Relaxed crystal structures

Sr2OsO6 (Fm-3m), relaxed in PBE:
{"group": "Fm-3m", "cell": {"a": 7.968}, "sites": [["Sr", "8c", 0.25, 0.25, 0.25], ["Os", "4a", 0, 0, 0], ["O", "24e", 0.2333, 0, 0]]}

La2MoO6 (Fm-3m), relaxed in PBE:
{"group": "Fm-3m", "cell": {"a": 7.813}, "sites": [["La", "8c", 0.25, 0.25, 0.25], ["Mo", "4a", 0, 0, 0], ["O", "24e", 0.2439, 0, 0]]}

Ba2RuO6 (Fm-3m), relaxed in PBE:
{"group": "Fm-3m", "cell": {"a": 8.231}, "sites": [["Ba", "8c", 0.25, 0.25, 0.25], ["Ru", "4a", 0, 0, 0], ["O", "24e", 0.2266, 0, 0]]}

Rb2NiCl6 (Fm-3m), relaxed in PBE:
{"group": "Fm-3m", "cell": {"a": 10.068}, "sites": [["Rb", "8c", 0.25, 0.25, 0.25], ["Ni", "4a", 0, 0, 0], ["Cl", "24e", 0.2235, 0, 0]]}
